Relaxed surfaces of GaTaPt (F-43m)

Miller indices refer to the conventional cell with roughly a = 6.1 Å. A slab's termination, or an adsorbate's site, needn't be the most stable one. Unless it was free, the lattice is the bulk crystal's, which may come from another functional.

A (111) slab (5 Ga, 5 Pt and 5 Ta atoms), relaxed in r2SCAN with the first 7 atoms held:
15
Lattice="4.2555 0 0 -2.1278 3.6854 0 0 0 30.5357" pbc="T T F"
Pt 0 0 11.793
Ga 0 2.457 12.662
Ta 0 0 14.399
Pt 0 2.457 15.268
Ga 2.128 1.228 16.137
Ta 0 2.457 17.874
Pt 2.128 1.228 18.742
Ta 0 2.457 7.566
Pt 2.128 1.228 8.288
Ga 0 0 9.187
Ta 2.128 1.228 10.933
Ga 0 0 19.573
Ta 2.128 1.228 21.389
Pt 0 0 22.132
Ga 0 2.457 22.755

A (210) slab (20 Ga, 20 Pt and 20 Ta atoms), relaxed in r2SCAN:
60
Lattice="6.0182 0 0 0 13.4571 0 0 0 28.3571" pbc="T T F"
Ga 2.131 11.241 8.015
Pt 1.563 8.849 8.212
Pt 4.618 2.061 8.269
Ga 2.976 6.81 8.4
Ga 0.073 13.361 8.623
Ta 5.951 6.802 8.748
Ta 3.062 0.123 8.836
Ta 4.329 4.721 9.168
Pt 1.425 4.798 9.459
Pt 4.385 11.549 9.553
Ga 5.938 9.541 10.035
Ga 2.882 2.704 10.123
Ta 3.017 9.415 10.125
Ta 0.054 2.684 10.176
Pt 1.532 0.644 10.842
Pt 4.516 7.398 10.772
Ta 2.964 5.411 11.49
Ga 6.001 5.404 11.502
Ga 2.961 12.103 11.548
Ta 5.995 12.108 11.459
Pt 4.497 3.38 12.148
Pt 1.466 10.081 12.146
Ga 6.008 1.338 12.832
Ta 3.013 1.356 12.844
Ga 2.964 8.06 12.803
Ta 5.976 8.084 12.815
Pt 1.438 6.073 13.548
Pt 4.501 12.784 13.516
Ta 5.989 4.039 14.191
Ga 2.978 4.05 14.181
Ta 2.98 10.764 14.167
Ga 5.987 10.752 14.176
Pt 1.492 2.018 14.841
Pt 4.447 8.73 14.809
Ga 2.999 0.008 15.525
Ta 2.967 6.718 15.542
Ta 0.004 13.447 15.513
Ga 5.973 6.743 15.554
Pt 4.475 4.722 16.211
Pt 1.488 11.423 16.209
Ga 5.97 2.7 16.809
Ta 2.986 2.695 16.899
Ga 2.992 9.398 16.855
Ta 5.973 9.392 16.867
Pt 4.541 0.702 17.515
Pt 1.507 7.405 17.586
Ta 0.008 5.388 18.232
Ta 3.063 12.118 18.181
Ga 5.891 12.099 18.234
Ga 2.929 5.262 18.322
Pt 1.375 3.253 18.804
Pt 4.434 10.004 18.898
Ta 1.32 10.081 19.189
Ta 0.053 1.223 19.521
Ta 2.942 8.001 19.61
Ga 3.082 1.442 19.734
Ga 5.985 7.993 19.957
Pt 4.572 5.954 20.146
Pt 1.609 12.742 20.088
Ga 5.14 3.562 20.342

A (311) slab (9 Ga, 9 Pt and 9 Ta atoms), relaxed in r2SCAN with the first 12 atoms held:
27
Lattice="4.2555 0 0 -2.1278 7.057 0 0 0 30.7773" pbc="T T F"
Ga 0 3.849 11.986
Pt 0 1.283 12.44
Ta 2.128 5.774 12.894
Ga 2.128 0.642 13.801
Pt 0 5.132 14.255
Ta 0 2.566 14.708
Ga 2.128 4.491 15.615
Pt 2.128 1.925 16.069
Ta 0 6.415 16.523
Ga 0 1.283 17.43
Pt 2.128 5.774 17.884
Ta 2.128 3.208 18.337
Ga 2.128 3.718 8.006
Pt 2.128 0.901 8.828
Ta 0 5.25 9.076
Ta 0 2.581 9.26
Ga 2.128 7.015 10.051
Pt 2.128 4.516 10.624
Ta 2.128 1.948 11.129
Ga 0 5.103 19.213
Pt 0 2.555 19.686
Ta 0 0.004 20.172
Ga 2.128 1.782 21.061
Pt 0 6.299 21.445
Ta 0 3.778 21.99
Ga 2.128 5.605 22.678
Pt 2.128 3.121 23.193

A (331) slab (20 Ga, 20 Pt and 20 Ta atoms), relaxed in r2SCAN with the first 22 atoms held:
60
Lattice="8.511 0 0 2.1278 9.2747 0 0 0 28.7067" pbc="T T F"
Pt 2.128 2.441 11.937
Pt 6.383 2.441 11.937
Ga 4.256 0.976 12.282
Ga 8.511 0.976 12.282
Ta 2.128 7.322 12.973
Ta 6.383 7.322 12.973
Pt 4.256 5.858 13.318
Pt 8.511 5.858 13.318
Ga 2.128 4.393 13.663
Ga 6.383 4.393 13.663
Ta 2.128 1.464 14.353
Ta 6.383 1.464 14.353
Pt 0 0 14.699
Pt 4.256 0 14.699
Ga 4.256 7.81 15.044
Ga 8.511 7.81 15.044
Ta 4.256 4.881 15.734
Ta 8.511 4.881 15.734
Pt 2.128 3.417 16.079
Pt 6.383 3.417 16.079
Ga 4.256 1.953 16.424
Ga 8.511 1.953 16.424
Pt 2.004 1.177 7.917
Pt 6.519 1.183 7.935
Ga 2.116 8.856 7.856
Ga 6.415 8.984 7.896
Ta 6.329 6.409 8.849
Ta 2.2 6.337 8.886
Ga 1.919 3.447 9.191
Ga 6.582 3.449 9.182
Pt 4.285 4.87 9.198
Pt 8.496 5.049 9.221
Ta 4.254 2.163 9.447
Ta 2.045 0.438 10.212
Ta 6.471 0.428 10.229
Pt 6.374 8.334 10.549
Pt 2.142 8.213 10.594
Ga 4.286 6.801 10.897
Ga 8.485 6.863 10.925
Ta 8.509 3.912 11.524
Ta 4.259 3.896 11.637
Ta 2.127 8.285 17.147
Ta 6.383 8.336 17.06
Pt 4.269 6.845 17.473
Pt 8.495 6.843 17.471
Ga 6.382 5.365 17.714
Ga 2.126 5.377 17.758
Ta 2.154 2.37 18.551
Ta 6.362 2.413 18.588
Pt 8.502 0.989 18.806
Pt 4.269 0.933 18.882
Ga 4.1 8.823 19.455
Ga 8.665 8.825 19.463
Ta 6.385 7.518 19.631
Ta 4.181 5.965 19.898
Ta 8.588 5.966 19.901
Pt 2.13 4.435 20.08
Pt 6.381 4.567 20.093
Ga 4.267 3.124 20.33
Ga 8.499 3.127 20.303

A (331) slab (20 Ga, 20 Pt and 20 Ta atoms), relaxed in r2SCAN with the first 22 atoms held:
60
Lattice="8.511 0 0 2.1278 9.2747 0 0 0 28.7067" pbc="T T F"
Pt 2.128 2.441 11.937
Pt 6.383 2.441 11.937
Ga 4.256 0.976 12.282
Ga 8.511 0.976 12.282
Ta 2.128 7.322 12.973
Ta 6.383 7.322 12.973
Pt 4.256 5.858 13.318
Pt 8.511 5.858 13.318
Ga 2.128 4.393 13.663
Ga 6.383 4.393 13.663
Ta 2.128 1.464 14.353
Ta 6.383 1.464 14.353
Pt 0 0 14.699
Pt 4.256 0 14.699
Ga 4.256 7.81 15.044
Ga 8.511 7.81 15.044
Ta 4.256 4.881 15.734
Ta 8.511 4.881 15.734
Pt 2.128 3.417 16.079
Pt 6.383 3.417 16.079
Ga 4.256 1.953 16.424
Ga 8.511 1.953 16.424
Pt 2.043 1.184 7.913
Pt 6.465 1.189 7.929
Ga 2.117 8.932 7.899
Ga 6.402 8.964 7.879
Ta 2.199 6.349 8.866
Ta 6.328 6.408 8.862
Ga 1.931 3.457 9.223
Ga 6.574 3.461 9.218
Pt 4.275 4.869 9.208
Pt 8.503 5.05 9.223
Ta 4.252 2.142 9.457
Ta 2.044 0.436 10.21
Ta 6.472 0.426 10.225
Pt 6.373 8.337 10.547
Pt 2.141 8.211 10.592
Ga 4.284 6.801 10.899
Ga 8.486 6.861 10.924
Ta 8.508 3.91 11.527
Ta 4.258 3.897 11.641
Ta 2.126 8.287 17.149
Ta 6.384 8.331 17.061
Pt 4.266 6.844 17.473
Pt 8.499 6.843 17.471
Ga 6.383 5.371 17.71
Ga 2.127 5.374 17.761
Ta 2.151 2.369 18.548
Ta 6.362 2.414 18.584
Pt 8.502 0.99 18.806
Pt 4.265 0.937 18.877
Ga 4.101 8.825 19.444
Ga 8.658 8.828 19.448
Ta 6.381 7.523 19.644
Ta 4.178 5.964 19.899
Ta 8.588 5.965 19.898
Pt 2.128 4.429 20.086
Pt 6.38 4.571 20.082
Ga 4.272 3.128 20.32
Ga 8.493 3.134 20.296
